Relaxed structures: Fm-3m SrS(100) on R-3m NaInSe2(11-20)

8 cells of SrS(100) on 3 of NaInSe2(11-20), with [01-1] along [2-201]; the film is strained by +2.6% and −4.2% in the plane and +0.5% along its normal. The learned potential PET-MAD placed the film on the substrate, for up to three pairs of terminations. DFT then relaxed up to 6 Å on each side of the interface, with the rest of the substrate held and the rest of the film rigid, and the same atoms of each slab alone.

The interface (36 In, 36 Na, 48 S, 72 Se and 48 Sr atoms), relaxed in r2SCAN+rVV10:
240
Lattice="-4.5951 6.8974 0 -16.0829 -6.8974 0 0 0 53.76" pbc="T T F"
Se -17.021 -4.847 6.703
Se -12.858 -2.043 6.702
Se -5.965 -2.043 6.702
Se -14.723 2.05 6.703
Se -7.83 2.05 6.703
Se -3.667 4.854 6.702
Na -17.233 -0.006 6.866
Na -10.34 -0.006 6.866
Na -3.448 -0.006 6.866
In -14.937 -3.448 7.293
In -8.045 -3.448 7.293
In -5.747 3.45 7.293
In -11.492 -3.446 8.606
In -9.195 3.451 8.606
In -2.302 3.451 8.606
Na -13.791 0.001 8.668
Na -6.899 0.001 8.668
Na -0.006 0.001 8.668
Se -13.665 -5.128 8.891
Se -16.206 -1.775 8.897
Se -9.313 -1.775 8.897
Se -11.367 1.77 8.891
Se -4.474 1.77 8.891
Se -7.016 5.122 8.897
Se -17.182 -4.936 10.789
Se -12.687 -1.965 10.788
Se -5.794 -1.965 10.788
Se -14.885 1.961 10.789
Se -7.992 1.961 10.789
Se -3.496 4.933 10.788
In -14.936 -3.447 10.901
In -8.044 -3.447 10.901
Na -17.234 -0.001 10.941
Na -10.341 -0.001 10.941
Na -3.449 -0.001 10.941
In -5.746 3.45 10.901
Se -13.785 -4.995 12.824
In -11.488 -3.449 12.824
Se -16.083 -1.903 12.824
Se -9.19 -1.903 12.824
Na -13.785 0 12.824
Na -6.893 0 12.824
Na 0 0 12.824
Se -11.488 1.903 12.824
Se -4.595 1.903 12.824
In -9.19 3.449 12.824
In -2.298 3.449 12.824
Se -6.893 4.995 12.824
Se -17.232 -4.995 14.813
In -14.934 -3.449 14.813
In -8.041 -3.449 14.813
Se -12.637 -1.903 14.813
Se -5.744 -1.903 14.813
Na -17.232 0 14.813
Na -10.339 0 14.813
Na -3.446 0 14.813
Se -14.934 1.903 14.813
Se -8.041 1.903 14.813
In -5.744 3.449 14.813
Se -3.446 4.995 14.813
Se -13.785 -4.995 16.803
In -11.488 -3.449 16.803
Se -16.083 -1.903 16.803
Se -9.19 -1.903 16.803
Na -13.785 0 16.803
Na -6.893 0 16.803
Na 0 0 16.803
Se -11.488 1.903 16.803
Se -4.595 1.903 16.803
In -9.19 3.449 16.803
In -2.298 3.449 16.803
Se -6.893 4.995 16.803
Se -17.232 -4.995 18.793
In -14.934 -3.449 18.793
In -8.041 -3.449 18.793
Se -12.637 -1.903 18.793
Se -5.744 -1.903 18.793
Na -17.232 0 18.793
Na -10.339 0 18.793
Na -3.446 0 18.793
Se -14.934 1.903 18.793
Se -8.041 1.903 18.793
In -5.744 3.449 18.793
Se -3.446 4.995 18.793
Se -13.785 -4.995 20.783
In -11.488 -3.449 20.783
Se -16.083 -1.903 20.783
Se -9.19 -1.903 20.783
Na -13.785 0 20.783
Na -6.893 0 20.783
Na 0 0 20.783
Se -11.488 1.903 20.783
Se -4.595 1.903 20.783
In -9.19 3.449 20.783
In -2.298 3.449 20.783
Se -6.893 4.995 20.783
Se -17.232 -4.995 22.772
In -14.934 -3.449 22.772
In -8.041 -3.449 22.772
Se -12.637 -1.903 22.772
Se -5.744 -1.903 22.772
Na -17.232 0 22.772
Na -10.339 0 22.772
Na -3.446 0 22.772
Se -14.934 1.903 22.772
Se -8.041 1.903 22.772
In -5.744 3.449 22.772
Se -3.446 4.995 22.772
Na -13.8 0.005 24.622
Se -16.171 -1.91 24.735
Na -6.862 0.017 24.727
In -2.302 3.428 24.737
In -9.216 3.49 24.657
Na -4.604 6.882 24.683
Se -13.776 -4.97 24.762
In -11.517 -3.432 24.816
Se -9.184 -1.946 24.766
Se -11.395 1.909 24.761
Se -4.53 1.93 24.881
Se -6.932 4.838 24.936
Se -12.71 -1.734 26.504
Se -16.97 -5.043 26.73
Se -5.811 -1.934 26.711
Na -10.337 0.016 26.729
Na -17.18 0.1 26.657
Se -14.784 1.74 26.743
In -8.083 -3.465 26.766
In -14.834 -3.264 26.773
Se -3.574 5.149 26.763
Na -3.41 0.035 27.105
Se -7.694 1.431 27.092
In -5.735 3.395 27.124
In -18.224 -3.408 28.258
In -9.204 3.142 28.297
Se -11.477 1.98 28.747
Se -9.651 -1.918 28.753
Se -16.278 -1.754 28.755
Se -13.533 -4.557 28.855
In -10.987 -4.116 29.013
Se -7.342 4.759 28.987
Na -12.638 -0.882 29.148
Se -4.225 2.205 29.063
Na -7.021 -0.976 29.159
Na -18.897 -0.308 29.278
S -15.055 2.171 31.449
Sr -15.683 -0.941 31.824
Sr -12.053 1.996 31.826
Sr -13.407 -4.247 31.937
S -6.893 -1.865 31.869
Sr -9.787 -1.44 31.86
S -12.726 -1.155 31.865
S -9.201 1.497 31.949
S -18.541 -0.386 31.972
Sr -3.016 3.468 32.049
Sr -8.588 4.523 31.978
S -16.238 -3.869 32.09
Sr -0.733 0.083 32.147
Sr -6.307 1.18 32.066
S -3.527 0.535 32.189
S -5.778 4.064 32.255
Sr -6.963 -1.98 34.936
S -9.855 -1.618 34.908
Sr -12.72 -1.145 34.902
S -15.583 -0.697 34.912
S -12.168 1.884 34.885
S -13.267 -4.173 34.95
Sr -16.169 -3.753 35.012
Sr -18.465 -0.325 34.983
S -6.418 1.001 35.035
Sr -9.277 1.459 34.954
Sr -15.02 2.286 34.985
S -8.717 4.436 35.028
S -0.643 0.148 35.077
Sr -3.535 0.562 35.064
S -2.944 3.587 35.055
Sr -5.827 4.025 35.087
Sr -13.294 -4.171 38.011
S -16.166 -3.74 38.011
S -6.976 -2.016 38.011
Sr -9.848 -1.585 38.011
S -12.72 -1.154 38.011
Sr -15.592 -0.722 38.011
S -18.464 -0.291 38.011
Sr -0.657 0.14 38.011
S -3.53 0.571 38.011
Sr -6.401 1.002 38.011
S -9.273 1.433 38.011
Sr -12.145 1.864 38.011
S -15.017 2.295 38.011
Sr -2.955 3.588 38.011
S -5.827 4.019 38.011
Sr -8.699 4.451 38.011
S -13.294 -4.171 41.039
Sr -16.166 -3.74 41.039
Sr -6.976 -2.016 41.039
S -9.848 -1.585 41.039
Sr -12.72 -1.154 41.039
S -15.592 -0.722 41.039
Sr -18.464 -0.291 41.039
S -0.657 0.14 41.039
Sr -3.53 0.571 41.039
S -6.401 1.002 41.039
Sr -9.273 1.433 41.039
S -12.145 1.864 41.039
Sr -15.017 2.295 41.039
S -2.955 3.588 41.039
Sr -5.827 4.019 41.039
S -8.699 4.451 41.039
S -16.161 -3.74 44.05
S -6.971 -2.016 44.05
S -12.715 -1.154 44.05
S -18.459 -0.292 44.05
S -3.525 0.571 44.05
S -9.269 1.433 44.05
S -15.013 2.295 44.05
S -5.822 4.019 44.05
Sr -13.29 -4.168 44.067
Sr -9.844 -1.581 44.067
Sr -15.588 -0.719 44.067
Sr -0.654 0.143 44.067
Sr -6.397 1.005 44.067
Sr -12.141 1.867 44.067
Sr -2.951 3.592 44.067
Sr -8.695 4.454 44.067
Sr -16.162 -3.742 47.017
Sr -6.972 -2.018 47.017
Sr -12.716 -1.155 47.017
Sr -18.46 -0.293 47.017
Sr -3.526 0.569 47.017
Sr -9.269 1.431 47.017
Sr -15.013 2.293 47.017
Sr -5.823 4.018 47.017
S -13.29 -4.172 47.063
S -9.844 -1.586 47.063
S -15.588 -0.724 47.063
S -0.653 0.139 47.063
S -6.397 1.001 47.063
S -12.141 1.863 47.063
S -2.951 3.587 47.063
S -8.695 4.449 47.063

The strained slab of Fm-3m SrS(100) alone (48 S and 48 Sr atoms), relaxed in r2SCAN+rVV10:
96
Lattice="-4.5951 6.8974 0 -16.0829 -6.8974 0 0 0 28.8" pbc="T T F"
Sr -13.292 -4.172 6.908
S -16.164 -3.739 6.86
S -6.974 -2.019 6.861
Sr -9.846 -1.588 6.908
S -12.716 -1.154 6.859
Sr -15.59 -0.724 6.907
S -18.461 -0.292 6.859
Sr -0.655 0.14 6.908
S -3.527 0.569 6.863
Sr -6.399 0.997 6.909
S -9.272 1.431 6.86
Sr -12.143 1.86 6.909
S -15.015 2.295 6.861
Sr -2.953 3.589 6.909
S -5.824 4.018 6.861
Sr -8.695 4.448 6.91
S -13.294 -4.171 9.877
Sr -16.166 -3.741 9.858
Sr -6.974 -2.018 9.859
S -9.847 -1.585 9.876
Sr -12.719 -1.155 9.858
S -15.592 -0.722 9.877
Sr -18.462 -0.29 9.859
S -0.656 0.142 9.877
Sr -3.527 0.572 9.857
S -6.401 1.002 9.877
Sr -9.272 1.431 9.858
S -12.145 1.865 9.877
Sr -15.017 2.295 9.857
S -2.954 3.59 9.877
Sr -5.827 4.017 9.857
S -8.699 4.451 9.877
Sr -13.295 -4.171 12.889
S -16.167 -3.74 12.889
S -6.976 -2.015 12.889
Sr -9.848 -1.584 12.889
S -12.72 -1.153 12.889
Sr -15.592 -0.722 12.889
S -18.464 -0.291 12.889
Sr -0.658 0.14 12.889
S -3.53 0.571 12.889
Sr -6.402 1.002 12.889
S -9.274 1.433 12.889
Sr -12.146 1.864 12.889
S -15.018 2.296 12.889
Sr -2.956 3.589 12.889
S -5.827 4.02 12.889
Sr -8.7 4.451 12.889
S -13.295 -4.171 15.917
Sr -16.167 -3.74 15.917
Sr -6.976 -2.015 15.917
S -9.848 -1.584 15.917
Sr -12.72 -1.153 15.917
S -15.592 -0.722 15.917
Sr -18.464 -0.291 15.917
S -0.658 0.14 15.917
Sr -3.53 0.571 15.917
S -6.402 1.002 15.917
Sr -9.274 1.433 15.917
S -12.146 1.864 15.917
Sr -15.018 2.296 15.917
S -2.956 3.589 15.917
Sr -5.827 4.02 15.917
S -8.7 4.451 15.917
Sr -13.291 -4.168 18.945
S -16.162 -3.74 18.928
S -6.972 -2.015 18.928
Sr -9.844 -1.581 18.945
S -12.716 -1.153 18.928
Sr -15.588 -0.719 18.945
S -18.459 -0.291 18.928
Sr -0.654 0.143 18.945
S -3.525 0.571 18.928
Sr -6.398 1.005 18.945
S -9.269 1.433 18.928
Sr -12.142 1.868 18.945
S -15.013 2.295 18.928
Sr -2.952 3.592 18.945
S -5.823 4.02 18.928
Sr -8.695 4.454 18.945
S -13.291 -4.172 21.941
Sr -16.163 -3.741 21.895
Sr -6.972 -2.017 21.895
S -9.844 -1.585 21.941
Sr -12.716 -1.155 21.895
S -15.588 -0.723 21.941
Sr -18.46 -0.293 21.895
S -0.654 0.139 21.941
Sr -3.526 0.569 21.895
S -6.398 1.001 21.941
Sr -9.27 1.432 21.895
S -12.142 1.863 21.941
Sr -15.014 2.294 21.895
S -2.951 3.588 21.941
Sr -5.824 4.018 21.895
S -8.695 4.45 21.941
